Relaxed point defects in CdGeIn2N4 (I-42m)

Each is one defect in a periodic cell, named by the atoms that it adds and removes. Nearby atoms may have rearranged, and its site needn't be the most stable one. Unless it was free, the lattice is the bulk crystal's, which may come from another functional.

N in place of one Ge atom (Cd8Ge7In16N33, charge +1), loosely relaxed in r2SCAN:
64
Lattice="-9.9396 0 0 0 -9.9396 0 -4.9698 -4.9698 9.2716" pbc="T T T"
Ge -2.466 -7.475 0.02
Cd -4.971 -4.971 0.022
Ge -7.474 -2.467 0.023
N -3.514 -8.568 1.15
N -8.529 -8.529 1.073
N -6.379 -6.378 1.115
N -1.372 -6.428 1.149
N -3.562 -3.562 1.113
N -1.412 -1.411 1.076
N -8.572 -3.514 1.153
N -6.428 -1.368 1.153
In -4.963 -7.468 2.321
In -7.467 -4.964 2.323
In -2.474 -4.98 2.32
In -4.977 -2.474 2.321
In -2.418 -9.974 2.39
In -7.521 -9.902 2.391
In -9.906 -7.524 2.389
In -9.977 -2.422 2.391
N -8.862 -6.056 3.55
N -3.884 -6.057 3.538
N -6.057 -3.884 3.54
N -3.885 -11.02 3.55
N -6.054 -8.861 3.554
N -11.021 -3.887 3.553
N -9.067 -10.815 3.758
N -10.82 -9.061 3.754
Cd -12.41 -12.409 4.621
Cd -7.472 -12.407 4.643
N -9.935 -9.952 4.642
Ge -4.967 -9.942 4.637
Cd -12.404 -7.476 4.637
Cd -7.473 -7.472 4.622
Ge -9.939 -4.973 4.637
Ge -4.968 -4.972 4.637
N -10.814 -10.815 5.511
N -9.057 -9.06 5.519
N -6.054 -11.021 5.719
N -3.882 -8.859 5.718
N -11.021 -6.057 5.718
N -6.057 -6.058 5.731
N -8.859 -3.886 5.718
N -3.883 -3.884 5.732
In -9.904 -12.362 6.88
In -4.963 -12.415 6.949
In -7.517 -9.978 6.882
In -12.357 -9.903 6.881
In -9.978 -7.522 6.882
In -4.976 -7.468 6.948
In -12.413 -4.966 6.949
In -7.466 -4.979 6.948
N -11.313 -13.452 8.118
N -13.449 -11.313 8.117
N -6.428 -8.567 8.119
N -8.568 -6.43 8.119
N -6.381 -13.501 8.156
N -8.529 -11.353 8.194
N -11.354 -8.527 8.199
N -13.502 -6.38 8.159
Cd -4.971 -4.97 9.239
Ge -12.404 -12.408 9.252
Cd -4.97 -9.941 9.265
Ge -7.472 -7.474 9.253
Cd -9.94 -4.97 9.266

N in place of one Ge atom (Cd8Ge7In16N33, charge -1), loosely relaxed in r2SCAN:
64
Lattice="-9.9396 0 0 0 -9.9396 0 -4.9698 -4.9698 9.2716" pbc="T T T"
Cd -5.029 -9.913 0.023
Ge -2.468 -7.475 0.012
Cd -9.902 -5.044 0.018
Ge -7.461 -2.478 0.014
Ge -2.49 -2.486 0.023
N -8.5 -8.54 1.075
N -3.568 -8.528 1.119
N -6.365 -6.374 1.101
N -8.516 -3.573 1.131
N -3.563 -3.571 1.131
N -1.411 -1.399 1.12
N -1.361 -6.477 1.181
N -6.453 -1.378 1.173
In -2.54 -9.965 2.296
In -4.987 -7.46 2.339
In -7.444 -4.998 2.342
In -2.501 -5.036 2.304
In -10.007 -2.582 2.263
In -5.011 -2.496 2.313
In -7.552 -9.921 2.439
In -9.871 -7.568 2.412
N -3.91 -11.033 3.537
N -6.048 -8.87 3.548
N -8.86 -6.066 3.549
N -11.039 -3.944 3.531
N -9.266 -10.922 3.582
N -3.886 -6.08 3.574
N -6.06 -3.898 3.569
N -10.884 -9.164 3.675
N -10.333 -10.315 4.201
Cd -2.563 -2.577 4.538
Cd -7.504 -12.375 4.647
Ge -4.981 -9.95 4.643
Ge -9.942 -4.997 4.638
Cd -12.398 -7.499 4.7
Cd -7.44 -7.458 4.731
Ge -4.966 -4.978 4.666
N -10.951 -10.938 5.266
N -6.06 -11.025 5.734
N -3.889 -8.884 5.744
N -11.011 -6.073 5.738
N -8.869 -3.888 5.716
N -8.764 -8.79 5.8
N -6.023 -6.029 5.787
N -3.88 -3.898 5.758
In -9.901 -12.31 6.85
In -12.299 -9.916 6.856
In -4.963 -12.41 6.954
In -7.451 -9.876 6.96
In -9.864 -7.481 6.952
In -4.97 -7.476 6.986
In -12.397 -4.975 6.965
In -7.471 -4.968 6.977
N -11.304 -13.436 8.099
N -13.43 -11.317 8.107
N -6.361 -13.504 8.175
N -8.488 -11.341 8.182
N -11.336 -8.505 8.188
N -13.498 -6.372 8.181
N -6.319 -8.543 8.275
N -8.541 -6.329 8.255
Ge -12.393 -12.408 9.244
Cd -9.93 -9.94 9.244
Cd -4.967 -4.973 9.266

N in place of one Ge atom (Cd8Ge7In16N33, charge +2, atomic moments summing to 0.8 μB), loosely relaxed in r2SCAN:
64
Lattice="-9.9396 0 0 0 -9.9396 0 -4.9698 -4.9698 9.2716" pbc="T T T"
Ge -2.466 -7.475 0.02
Cd -4.97 -4.971 0.029
Ge -7.472 -2.469 0.023
N -3.517 -8.567 1.149
N -8.531 -8.53 1.072
N -6.38 -6.38 1.115
N -1.373 -6.424 1.149
N -3.56 -3.56 1.113
N -1.41 -1.409 1.075
N -8.568 -3.517 1.154
N -6.425 -1.372 1.154
In -4.963 -7.465 2.319
In -7.463 -4.966 2.321
In -2.477 -4.979 2.317
In -4.976 -2.478 2.32
In -2.43 -9.978 2.377
In -7.509 -9.897 2.377
In -9.901 -7.513 2.376
In -9.983 -2.434 2.377
N -3.883 -6.057 3.54
N -6.057 -3.884 3.542
N -3.884 -11.02 3.559
N -6.057 -8.859 3.561
N -8.862 -6.059 3.559
N -11.022 -3.885 3.56
N -9.077 -10.805 3.745
N -10.812 -9.07 3.741
Cd -7.464 -12.415 4.643
N -9.936 -9.952 4.635
Ge -4.969 -9.941 4.642
Cd -12.413 -7.466 4.641
Cd -7.465 -7.465 4.623
Ge -9.94 -4.972 4.641
Ge -4.969 -4.972 4.635
Cd -2.479 -2.479 4.619
N -10.803 -10.806 5.516
N -9.07 -9.072 5.522
N -6.059 -11.021 5.716
N -3.879 -8.858 5.716
N -11.021 -6.061 5.716
N -6.057 -6.058 5.728
N -8.859 -3.881 5.715
N -3.884 -3.885 5.729
In -9.901 -12.371 6.894
In -4.965 -12.418 6.95
In -7.508 -9.979 6.896
In -12.367 -9.899 6.894
In -9.981 -7.513 6.896
In -7.463 -4.977 6.949
In -4.975 -7.464 6.95
In -12.416 -4.966 6.951
N -11.316 -13.456 8.118
N -13.453 -11.315 8.116
N -6.423 -8.564 8.119
N -8.565 -6.427 8.118
N -6.382 -13.499 8.155
N -8.53 -11.351 8.195
N -11.351 -8.53 8.199
N -13.5 -6.381 8.159
Cd -4.971 -4.97 9.232
Ge -12.405 -12.408 9.251
Cd -4.969 -9.941 9.265
Ge -7.471 -7.473 9.252
Cd -9.939 -4.97 9.265

N in place of one In atom (Cd8Ge8In15N33, charge +2), loosely relaxed in r2SCAN:
64
Lattice="-9.9396 0 0 0 -9.9396 0 -4.9698 -4.9698 9.2716" pbc="T T T"
Cd -4.996 -4.941 0.016
Ge -7.47 -2.464 0.019
Ge -2.506 -2.499 0.018
Cd -4.983 -0.022 0.018
N -3.548 -8.549 1.146
N -6.421 -6.358 1.138
N -3.583 -3.587 1.112
N -8.522 -3.523 1.142
N -6.418 -1.356 1.117
N -1.454 -1.446 1.145
N -8.951 -8.229 1.174
N -0.892 -6.78 1.19
N -9.905 -7.511 1.288
In -4.989 -7.455 2.324
In -9.954 -2.482 2.345
In -5.001 -2.468 2.338
In -2.441 -9.942 2.404
In -7.524 -4.963 2.398
In -7.451 -10.052 2.492
In -2.58 -4.794 2.529
N -3.929 -11.014 3.54
N -11.007 -8.887 3.547
N -6.083 -8.84 3.531
N -3.899 -6.071 3.537
N -6.041 -3.888 3.541
N -8.904 -11.045 3.597
N -8.869 -6.005 3.575
N -11.003 -3.867 3.591
Cd -7.614 -7.475 4.538
Cd -12.289 -7.437 4.521
Ge -4.983 -9.926 4.638
Ge -4.996 -4.98 4.645
Cd -12.438 -12.362 4.681
Ge -9.995 -9.912 4.654
Ge -9.913 -4.998 4.658
Cd -7.475 -2.538 4.675
N -6.074 -11.007 5.728
N -3.905 -8.813 5.684
N -6.069 -6.083 5.697
N -3.893 -3.898 5.723
N -11.031 -11.027 5.805
N -8.889 -8.889 5.78
N -11.024 -6.023 5.776
N -8.898 -3.867 5.807
In -4.983 -12.425 6.886
In -7.465 -9.936 6.946
In -12.428 -9.843 6.881
In -4.988 -7.457 6.898
In -7.496 -5.054 6.876
In -12.445 -4.975 6.942
In -9.962 -12.417 6.979
In -9.956 -7.455 6.951
N -6.364 -13.563 8.119
N -13.549 -11.285 8.125
N -11.406 -13.509 8.24
N -8.504 -11.338 8.249
N -11.37 -8.514 8.199
N -6.391 -8.543 8.191
N -13.522 -6.369 8.18
N -8.548 -6.386 8.198
Ge -7.575 -12.64 9.134
Ge -12.339 -12.22 9.136
Cd -14.807 -9.777 9.185
Cd -5.116 -5.151 9.165

N in place of one In atom (Cd8Ge8In15N33, charge +4), loosely relaxed in r2SCAN:
64
Lattice="-9.9396 0 0 0 -9.9396 0 -4.9698 -4.9698 9.2716" pbc="T T T"
Ge -7.477 -2.464 0.01
Ge -2.506 -2.498 0.01
Cd -4.998 -0.032 0.006
N -3.549 -8.543 1.139
N -6.421 -6.353 1.124
N -3.584 -3.587 1.095
N -8.535 -3.526 1.133
N -6.428 -1.357 1.107
N -1.447 -1.439 1.135
N -8.885 -8.267 1.228
N -0.803 -6.774 1.291
N -9.835 -7.53 1.371
In -4.993 -7.448 2.299
In -9.952 -2.478 2.335
In -5.007 -2.471 2.304
In -2.459 -9.959 2.36
In -7.509 -4.945 2.353
In -7.443 -10.041 2.472
In -2.592 -4.794 2.504
N -3.916 -11.033 3.528
N -6.061 -8.848 3.518
N -3.918 -6.056 3.524
N -6.066 -3.871 3.532
N -8.912 -11.018 3.575
N -11 -3.884 3.565
N -11.134 -8.931 3.681
N -8.761 -5.969 3.693
Ge -4.975 -9.936 4.616
Cd -7.523 -7.502 4.595
Cd -12.384 -7.406 4.581
Ge -5.008 -4.965 4.622
Cd -2.508 -12.386 4.672
Ge -9.958 -9.935 4.692
Ge -9.953 -4.971 4.687
Cd -7.472 -2.505 4.669
N -6.062 -10.996 5.719
N -3.902 -8.828 5.683
N -6.071 -6.072 5.694
N -3.914 -3.902 5.716
N -11.049 -11.029 5.777
N -8.879 -8.876 5.78
N -11.038 -6.029 5.769
N -8.884 -3.867 5.778
In -4.988 -12.42 6.893
In -12.428 -9.857 6.899
In -4.985 -7.459 6.906
In -12.461 -4.973 6.947
In -7.503 -5.048 6.887
In -9.975 -12.424 6.955
In -7.456 -9.936 6.952
In -9.96 -7.451 6.959
N -6.367 -13.553 8.122
N -13.549 -11.297 8.128
N -11.399 -13.507 8.217
N -8.525 -11.345 8.215
N -11.377 -8.512 8.19
N -6.389 -8.539 8.183
N -13.532 -6.368 8.174
N -8.548 -6.381 8.194
Ge -7.622 -12.66 9.094
Ge -12.326 -12.223 9.127
Cd -14.806 -9.781 9.166
Cd -5.117 -5.141 9.152
Cd -9.967 -9.904 9.268

N in place of one In atom (Cd8Ge8In15N33, charge -2), loosely relaxed in r2SCAN:
64
Lattice="-9.9396 0 0 0 -9.9396 0 -4.9698 -4.9698 9.2716" pbc="T T T"
Cd -9.933 -9.934 0.021
Ge -7.469 -7.453 0.001
Ge -7.466 -2.465 0.003
Cd -4.965 -4.939 0.053
Cd -0.106 -4.926 0.143
N -8.436 -8.657 0.932
N -3.632 -8.611 1.109
N -6.383 -6.358 1.096
N -8.537 -3.52 1.112
N -3.585 -3.485 1.083
N -6.411 -1.397 1.121
N -1.418 -1.384 1.09
N -1.24 -7.088 1.213
N -10.354 -7.603 1.885
In -2.314 -4.885 2.203
In -7.511 -9.884 2.321
In -4.974 -7.417 2.332
In -7.511 -4.978 2.327
In -9.947 -2.455 2.337
In -4.991 -2.462 2.316
In -2.481 -9.964 2.369
N -3.813 -5.974 3.445
N -6.058 -8.836 3.539
N -6.04 -3.881 3.512
N -8.884 -10.986 3.57
N -3.94 -11.021 3.562
N -8.839 -5.92 3.611
N -11.032 -3.778 3.633
N -11.188 -8.962 3.697
Cd -7.61 -7.465 4.501
Ge -4.987 -9.912 4.645
Cd -12.362 -7.376 4.569
Ge -4.934 -4.951 4.582
Cd -7.453 -2.474 4.605
Cd -12.446 -12.366 4.686
Ge -10.003 -9.931 4.672
Ge -9.921 -4.908 4.655
N -6.015 -6.083 5.623
N -6.064 -11.004 5.745
N -3.899 -8.841 5.727
N -3.912 -3.876 5.747
N -11.02 -11.015 5.844
N -8.879 -8.881 5.77
N -11.01 -5.988 5.765
N -8.842 -3.823 5.777
In -7.449 -5.051 6.81
In -9.967 -7.448 6.936
In -4.972 -7.436 6.913
In -9.911 -12.39 6.982
In -4.977 -12.406 6.962
In -12.466 -9.912 6.98
In -7.441 -9.914 6.969
In -12.431 -4.935 6.968
N -6.394 -13.598 8.077
N -11.33 -13.444 8.134
N -6.391 -8.475 8.149
N -13.5 -6.386 8.139
N -8.548 -6.341 8.134
N -13.58 -11.294 8.238
N -11.349 -8.523 8.191
N -8.459 -11.337 8.267
Ge -7.57 -12.688 9.148
Ge -7.474 -7.405 9.249
Cd -10.029 -5.002 9.237

N in place of one In atom (Cd8Ge8In15N33, charge +3, atomic moments summing to 0.7 μB), loosely relaxed in r2SCAN:
64
Lattice="-9.9396 0 0 0 -9.9396 0 -4.9698 -4.9698 9.2716" pbc="T T T"
Ge -7.479 -2.465 0.007
Ge -2.51 -2.5 0.02
Cd -4.998 -0.033 0.016
N -3.555 -8.548 1.138
N -6.411 -6.361 1.116
N -3.589 -3.591 1.105
N -8.542 -3.53 1.125
N -6.427 -1.369 1.109
N -1.457 -1.445 1.145
N -8.882 -8.234 1.212
N -0.814 -6.764 1.286
N -9.839 -7.512 1.369
In -4.992 -7.459 2.313
In -7.467 -4.924 2.316
In -9.958 -2.48 2.338
In -4.998 -2.463 2.326
In -2.438 -9.933 2.394
In -7.448 -10.062 2.483
In -2.603 -4.804 2.516
N -3.924 -11.014 3.531
N -6.074 -8.854 3.514
N -3.917 -6.071 3.532
N -6.059 -3.884 3.536
N -8.91 -11.043 3.587
N -11.023 -8.875 3.569
N -11.01 -3.885 3.568
N -8.73 -5.921 3.711
Cd -12.338 -7.448 4.541
Ge -9.989 -9.911 4.649
Ge -4.983 -9.934 4.63
Cd -7.53 -7.531 4.616
Ge -5.009 -4.982 4.635
Cd -2.516 -12.369 4.668
Ge -9.979 -4.947 4.713
Cd -7.476 -2.516 4.67
N -6.077 -11.007 5.722
N -3.917 -8.819 5.687
N -6.084 -6.083 5.696
N -3.911 -3.903 5.714
N -11.038 -11.03 5.777
N -8.894 -8.885 5.782
N -11.044 -6.028 5.776
N -8.884 -3.876 5.793
In -4.989 -12.422 6.884
In -12.429 -9.85 6.868
In -7.466 -9.942 6.945
In -4.992 -7.461 6.905
In -7.493 -5.057 6.9
In -12.471 -4.976 6.949
In -9.977 -12.416 6.955
In -9.96 -7.454 6.958
N -6.362 -13.554 8.133
N -13.547 -11.293 8.116
N -11.401 -13.513 8.222
N -8.525 -11.348 8.219
N -11.381 -8.515 8.187
N -6.402 -8.543 8.187
N -13.539 -6.366 8.182
N -8.554 -6.386 8.202
Ge -7.62 -12.66 9.102
Ge -12.333 -12.223 9.119
Cd -14.81 -9.782 9.148
Cd -5.118 -5.139 9.18
Cd -9.96 -9.905 9.26

N in place of one In atom (Cd8Ge8In15N33, charge +1, atomic moments summing to 0.8 μB), loosely relaxed in r2SCAN:
64
Lattice="-9.9396 0 0 0 -9.9396 0 -4.9698 -4.9698 9.2716" pbc="T T T"
Cd -4.983 -9.948 0.028
Cd -4.99 -4.955 0.029
Ge -7.474 -2.464 0.02
Ge -2.491 -2.509 0.019
N -3.518 -8.537 1.113
N -6.455 -6.368 1.109
N -3.53 -3.622 1.128
N -8.541 -3.542 1.117
N -1.429 -1.427 1.12
N -6.437 -1.347 1.128
N -8.998 -8.169 1.174
N -0.969 -6.73 1.166
N -9.982 -7.496 1.738
In -4.987 -7.452 2.278
In -9.954 -2.488 2.333
In -4.983 -2.488 2.318
In -7.551 -9.902 2.378
In -2.456 -9.947 2.365
In -7.526 -4.969 2.374
In -2.409 -5.012 2.374
N -3.919 -11.019 3.526
N -6.082 -8.84 3.491
N -3.887 -6.063 3.487
N -6.05 -3.89 3.525
N -8.894 -11.02 3.558
N -11.068 -8.917 3.607
N -8.87 -6.009 3.579
N -11.013 -3.89 3.561
Cd -2.485 -12.404 4.636
Ge -4.995 -9.926 4.603
Cd -7.573 -7.46 4.554
Cd -12.341 -7.428 4.561
Ge -4.972 -4.981 4.603
Cd -7.482 -2.507 4.638
Ge -9.967 -9.941 4.67
Ge -9.924 -4.978 4.662
N -6.079 -11 5.702
N -3.909 -8.821 5.674
N -6.056 -6.075 5.682
N -3.891 -3.902 5.703
N -11.012 -11.05 5.803
N -8.877 -8.884 5.779
N -11.027 -6.02 5.779
N -8.901 -3.856 5.807
In -4.984 -12.421 6.864
In -12.426 -9.866 6.881
In -4.984 -7.455 6.907
In -7.482 -5.036 6.885
In -7.455 -9.943 6.959
In -9.952 -7.452 6.959
In -12.448 -4.961 6.955
In -9.955 -12.423 7.056
N -6.346 -13.568 8.092
N -13.559 -11.271 8.078
N -11.366 -8.517 8.196
N -6.373 -8.541 8.186
N -13.529 -6.362 8.185
N -8.542 -6.386 8.201
N -11.455 -13.499 8.276
N -8.455 -11.345 8.28
Ge -7.412 -12.575 9.212
Ge -12.501 -12.269 9.204
Cd -14.851 -9.866 9.222
Cd -5.068 -5.064 9.203

N in place of one In atom (Cd8Ge8In15N33, charge -1, atomic moments summing to 0.7 μB), loosely relaxed in r2SCAN:
64
Lattice="-9.9396 0 0 0 -9.9396 0 -4.9698 -4.9698 9.2716" pbc="T T T"
Ge -7.454 -7.494 0.018
Cd -4.997 -4.958 0.017
Ge -7.456 -2.479 0.001
Ge -2.479 -2.485 0.003
Cd -9.935 -9.88 0.078
N -8.473 -8.592 1.023
N -3.607 -8.581 1.088
N -6.369 -6.373 1.093
N -8.523 -3.552 1.118
N -3.567 -3.562 1.095
N -6.386 -1.417 1.109
N -1.412 -1.408 1.095
N -1.46 -6.567 1.214
N -10.546 -7.191 1.84
In -7.502 -9.893 2.306
In -2.461 -9.934 2.345
In -4.989 -7.46 2.323
In -7.487 -5.01 2.344
In -9.93 -2.46 2.322
In -4.991 -2.477 2.325
In -2.516 -4.856 2.416
N -8.864 -11.014 3.549
N -3.912 -11.026 3.537
N -6.051 -8.866 3.543
N -3.873 -6.053 3.526
N -6.028 -3.904 3.531
N -11.109 -8.906 3.601
N -8.812 -5.946 3.616
N -11.003 -3.852 3.569
Cd -7.587 -7.479 4.5
Ge -9.982 -9.926 4.616
Ge -4.973 -9.94 4.639
Cd -12.349 -7.439 4.602
Ge -4.971 -4.985 4.638
Cd -7.455 -2.496 4.613
Cd -12.433 -12.391 4.663
Ge -9.896 -4.957 4.659
N -6.054 -11.026 5.737
N -8.883 -8.883 5.747
N -3.903 -8.858 5.736
N -6.047 -6.096 5.698
N -3.891 -3.904 5.737
N -11.017 -11.026 5.766
N -11.01 -6.011 5.767
N -8.854 -3.843 5.782
In -4.975 -12.437 6.945
In -12.431 -9.94 6.933
In -7.455 -9.934 6.928
In -9.953 -7.465 6.937
In -4.969 -7.454 6.939
In -7.458 -5.028 6.881
In -9.934 -12.396 6.96
In -12.431 -4.969 6.984
N -11.322 -13.478 8.137
N -6.4 -13.546 8.128
N -13.518 -11.358 8.179
N -8.518 -11.309 8.205
N -6.371 -8.566 8.2
N -11.359 -8.538 8.171
N -13.52 -6.389 8.178
N -8.526 -6.399 8.16
Ge -7.565 -12.566 9.168
Cd -14.799 -9.868 9.205
Cd -9.988 -5.006 9.243

Cd in place of one N atom (Cd9Ge8In16N31, charge +3), loosely relaxed in r2SCAN:
64
Lattice="-9.9396 0 0 0 -9.9396 0 -4.9698 -4.9698 9.2716" pbc="T T T"
Cd -4.905 -9.929 0.022
Cd -0.043 -4.919 0.024
Ge -7.469 -2.471 0.049
Ge -2.527 -2.514 0.017
Cd -7.987 -9.471 0.525
N -3.56 -8.51 1.093
N -1.379 -6.409 1.077
N -6.354 -6.297 1.104
N -3.579 -3.573 1.127
N -8.555 -3.53 1.112
N -1.494 -1.459 1.18
N -6.444 -1.305 1.177
In -9.893 -7.536 2.244
In -4.965 -7.442 2.306
In -2.475 -5.002 2.31
In -7.473 -4.917 2.334
In -9.965 -2.492 2.343
In -2.509 -9.907 2.355
In -4.922 -2.477 2.361
In -7.246 -10.264 2.987
N -10.98 -8.872 3.518
N -8.867 -6.08 3.467
N -3.909 -6.039 3.518
N -11.042 -3.909 3.526
N -6.053 -3.868 3.535
N -3.891 -10.974 3.575
N -5.98 -8.781 3.638
N -8.936 -11.146 3.714
Cd -2.463 -7.434 4.548
Cd -12.408 -12.407 4.615
Ge -9.97 -5.014 4.575
Ge -4.97 -4.961 4.617
Ge -9.971 -9.93 4.696
Ge -4.887 -9.88 4.719
Cd -7.477 -7.403 4.658
Cd -7.435 -2.626 4.78
N -6.049 -10.974 5.715
N -8.863 -8.846 5.74
N -11.016 -6.082 5.697
N -6.048 -6.015 5.739
N -8.936 -3.952 5.728
N -3.901 -3.86 5.7
N -11.068 -10.99 5.78
N -3.849 -8.749 5.766
In -12.422 -4.97 6.8
In -9.913 -12.402 6.896
In -4.964 -12.406 6.912
In -12.4 -9.808 6.936
In -7.526 -5.002 6.9
In -7.45 -9.912 6.954
In -9.939 -7.436 6.951
In -4.979 -7.402 6.967
N -6.458 -13.435 8.064
N -13.54 -11.226 8.111
N -11.388 -13.491 8.167
N -8.561 -11.319 8.157
N -11.348 -8.456 8.217
N -6.383 -8.495 8.175
N -8.546 -6.376 8.194
N -13.492 -6.245 8.251
Ge -12.258 -12.084 9.057
Cd -5.47 -5.111 9.086
Cd -9.902 -9.869 9.244
Ge -7.48 -12.392 9.252

Cd in place of one N atom (Cd9Ge8In16N31, charge +5), loosely relaxed in r2SCAN:
64
Lattice="-9.9396 0 0 0 -9.9396 0 -4.9698 -4.9698 9.2716" pbc="T T T"
N -1.471 -6.275 1.03
N -3.572 -3.566 1.042
N -6.276 -1.475 1.037
N -3.515 -8.548 1.08
N -6.472 -6.466 1.136
N -8.551 -3.515 1.082
N -1.432 -1.428 1.106
In -2.51 -9.988 2.308
Cd -7.823 -7.818 2.328
In -4.823 -7.467 2.307
In -2.538 -4.882 2.32
In -7.465 -4.817 2.316
In -9.992 -2.511 2.308
In -4.88 -2.535 2.326
In -7.239 -10.46 2.563
In -10.461 -7.232 2.567
N -3.92 -11.003 3.542
N -6.088 -8.844 3.489
N -8.835 -6.09 3.493
N -3.893 -6.028 3.525
N -11.001 -3.931 3.538
N -6.026 -3.886 3.535
N -8.915 -11.075 3.571
N -11.068 -8.913 3.569
Ge -4.961 -4.963 4.643
Cd -12.413 -2.479 4.623
Ge -4.98 -9.953 4.657
Ge -9.926 -9.928 4.664
Cd -2.571 -7.43 4.695
Ge -9.945 -4.984 4.657
Cd -7.437 -2.565 4.699
Cd -7.419 -7.418 5.008
N -11.022 -11.019 5.714
N -6.081 -11.016 5.716
N -3.949 -8.82 5.717
N -11.016 -6.089 5.712
N -8.829 -3.948 5.723
N -3.87 -3.876 5.705
N -8.87 -8.873 5.771
N -5.997 -5.996 5.803
In -9.867 -12.417 6.838
In -12.416 -9.864 6.831
In -4.972 -12.434 6.887
In -12.424 -4.976 6.889
In -7.441 -9.949 6.98
In -9.949 -7.448 6.98
In -4.95 -7.434 7.007
In -7.437 -4.95 7.007
N -11.288 -13.524 8.095
N -13.524 -11.286 8.088
N -6.319 -13.467 8.203
N -8.558 -11.368 8.156
N -11.376 -8.561 8.156
N -6.372 -8.522 8.157
N -8.529 -6.371 8.158
N -13.466 -6.313 8.207
Ge -12.173 -12.171 8.873
Ge -7.461 -12.417 9.248
Cd -9.888 -9.89 9.175
Ge -7.454 -7.456 9.24
Cd -5.081 -5.08 9.173
Cd -9.899 -14.902 9.262
Cd -4.961 -9.895 9.257
Ge -12.417 -7.464 9.252

Cd in place of one N atom (Cd9Ge8In16N31, charge +4, atomic moments summing to 0.6 μB), loosely relaxed in r2SCAN:
64
Lattice="-9.9396 0 0 0 -9.9396 0 -4.9698 -4.9698 9.2716" pbc="T T T"
N -1.474 -6.287 1.042
N -6.288 -1.475 1.05
N -3.52 -8.547 1.081
N -6.406 -6.403 1.105
N -3.56 -3.557 1.064
N -8.549 -3.52 1.083
N -1.415 -1.414 1.11
Cd -7.847 -7.85 2.155
In -2.516 -9.989 2.316
In -4.834 -7.462 2.31
In -2.528 -4.897 2.328
In -7.461 -4.832 2.318
In -9.99 -2.516 2.318
In -4.894 -2.528 2.333
In -7.297 -10.426 2.54
In -10.419 -7.3 2.53
N -6.09 -8.845 3.48
N -8.84 -6.097 3.482
N -3.894 -6.028 3.532
N -11.004 -3.929 3.549
N -6.03 -3.886 3.541
N -8.92 -11.104 3.608
N -3.922 -11.006 3.552
N -11.101 -8.918 3.604
Cd -12.416 -12.42 4.631
Ge -4.988 -9.935 4.648
Ge -9.932 -4.994 4.646
Ge -4.966 -4.967 4.647
Ge -9.937 -9.938 4.671
Cd -2.562 -7.423 4.699
Cd -7.431 -2.564 4.713
Cd -7.43 -7.428 4.906
N -11.028 -11.021 5.732
N -6.076 -11.007 5.721
N -3.955 -8.811 5.723
N -11.008 -6.082 5.717
N -8.828 -3.96 5.731
N -3.878 -3.881 5.714
N -8.869 -8.869 5.761
N -6.016 -6.014 5.782
In -9.865 -12.42 6.841
In -12.421 -9.854 6.835
In -4.972 -12.427 6.895
In -12.421 -4.976 6.894
In -7.443 -9.937 6.975
In -9.937 -7.445 6.975
In -4.963 -7.425 7.009
In -7.428 -4.963 7.009
N -11.285 -13.519 8.093
N -8.551 -11.363 8.15
N -13.513 -11.28 8.084
N -6.318 -13.474 8.204
N -11.369 -8.548 8.151
N -6.371 -8.523 8.171
N -8.527 -6.371 8.172
N -13.473 -6.312 8.208
Ge -12.187 -12.186 8.899
Ge -7.462 -12.417 9.245
Cd -9.884 -9.883 9.19
Cd -5.028 -5.026 9.232
Cd -9.911 -14.905 9.27
Cd -14.902 -9.909 9.264
Ge -12.416 -7.462 9.251
Ge -7.447 -7.449 9.254

Cd in place of one Ge atom (Cd9Ge7In16N32, charge -2), relaxed in r2SCAN:
64
Lattice="-9.9396 0 0 0 -9.9396 0 -4.9698 -4.9698 9.2716" pbc="T T T"
Cd -9.937 -9.941 0.041
Ge -7.463 -7.467 0.024
Ge -2.474 -2.477 0.024
N -3.603 -8.51 1.043
N -1.43 -6.339 1.046
N -8.507 -3.603 1.041
N -6.338 -1.433 1.044
N -8.529 -8.533 1.132
N -6.368 -6.371 1.092
N -3.569 -3.572 1.094
N -1.408 -1.411 1.131
In -7.422 -9.973 2.295
In -2.519 -9.912 2.287
In -9.967 -7.422 2.29
In -4.957 -7.449 2.307
In -7.447 -4.961 2.305
In -2.492 -4.984 2.309
In -9.905 -2.519 2.292
In -4.981 -2.494 2.307
N -8.682 -11.198 3.382
N -11.208 -8.672 3.375
N -3.913 -11.019 3.515
N -6.021 -8.864 3.514
N -8.86 -6.026 3.515
N -3.906 -6.035 3.534
N -11.015 -3.917 3.514
N -6.034 -3.907 3.531
Cd -9.953 -9.939 4.644
Ge -4.967 -9.942 4.636
Cd -7.431 -7.435 4.603
Ge -9.937 -4.972 4.636
Ge -4.971 -4.971 4.637
Cd -7.436 -2.505 4.649
Cd -2.506 -2.51 4.604
Cd -2.507 -7.434 4.656
N -6.037 -6.036 5.74
N -3.906 -3.904 5.739
N -6.028 -11.021 5.753
N -3.912 -8.863 5.758
N -11.017 -6.027 5.756
N -8.859 -3.912 5.755
N -11.216 -11.213 5.896
N -8.671 -8.668 5.887
In -9.97 -12.46 6.979
In -4.959 -12.432 6.964
In -12.461 -9.974 6.984
In -7.423 -9.91 6.974
In -4.982 -7.45 6.964
In -9.905 -7.421 6.979
In -12.431 -4.96 6.962
In -7.449 -4.982 6.965
N -8.529 -11.351 8.14
N -11.349 -8.53 8.137
N -11.372 -13.541 8.226
N -6.37 -13.51 8.178
N -13.545 -11.373 8.233
N -6.342 -8.509 8.225
N -13.507 -6.373 8.176
N -8.509 -6.337 8.231
Ge -7.462 -12.417 9.25
Cd -9.939 -9.939 9.222
Ge -12.412 -7.466 9.248
Cd -4.974 -9.938 9.269
Cd -9.943 -4.97 9.269
